Relaxed crystal structures

Tb2O2S (P-3m1), relaxed in r2SCAN:
{"group": "P-3m1", "cell": {"a": 3.812, "c": 6.618}, "sites": [["Tb", "2d", "1/3", "2/3", 0.2827], ["O", "2d", "1/3", "2/3", 0.6289], ["S", "1a", 0, 0, 0]]}

Lu2O2S (Pnma), relaxed in r2SCAN:
{"group": "Pnma", "cell": {"a": 8.989, "b": 3.602, "c": 9.487}, "sites": [["Lu", "4c", 0.5017, 0.25, 0.6567], ["Lu", "4c", 0.3407, 0.25, 0.0335], ["O", "4c", 0.0466, 0.25, 0.6097], ["O", "4c", 0.0969, 0.25, 0.0605], ["S", "4c", 0.2596, 0.25, 0.3255]]}

Lu4O5S (C2/c), relaxed in r2SCAN:
{"group": "C2/c", "cell": {"a": 12.387, "b": 7.365, "c": 6.211, "beta": 91.48}, "sites": [["Lu", "8f", 0.1425, 0.1248, 0.5861], ["Lu", "8f", 0.1258, 0.619, 0.5667], ["O", "8f", 0.1847, 0.1264, 0.9227], ["O", "8f", 0.1789, 0.6263, 0.9122], ["O", "4e", 0, 0.605, 0.25], ["S", "4e", 0, 0.1202, 0.25]]}

Lu4O5S (C2/m), relaxed in r2SCAN:
{"group": "C2/m", "cell": {"a": 14.187, "b": 3.523, "c": 13.167, "beta": 120.93}, "sites": [["Lu", "4i", 0.1457, 0, 0.5097], ["Lu", "4i", 0.3612, 0, 0.7668], ["Lu", "4i", 0.6029, 0, 0.7189], ["Lu", "4i", 0.901, 0, 0.0392], ["O", "4i", 0.7175, 0, 0.6517], ["O", "4i", 0.542, 0, 0.8429], ["O", "4i", 0.3445, 0, 0.5899], ["O", "4i", 0.0336, 0, 0.6141], ["O", "4i", 0.9217, 0, 0.8829], ["S", "4i", 0.2455, 0, 0.8831]]}

Lu6O7S2 (R-3), relaxed in r2SCAN:
{"group": "R-3", "cell": {"a": 6.346, "c": 18.775}, "sites": [["Lu", "18f", 0.3225, -0.0013, 0.0912], ["O", "18f", 0.6644, 0.0019, 0.1222], ["O", "3a", 0, 0, 0], ["S", "6c", 0, 0, 0.3334]]}
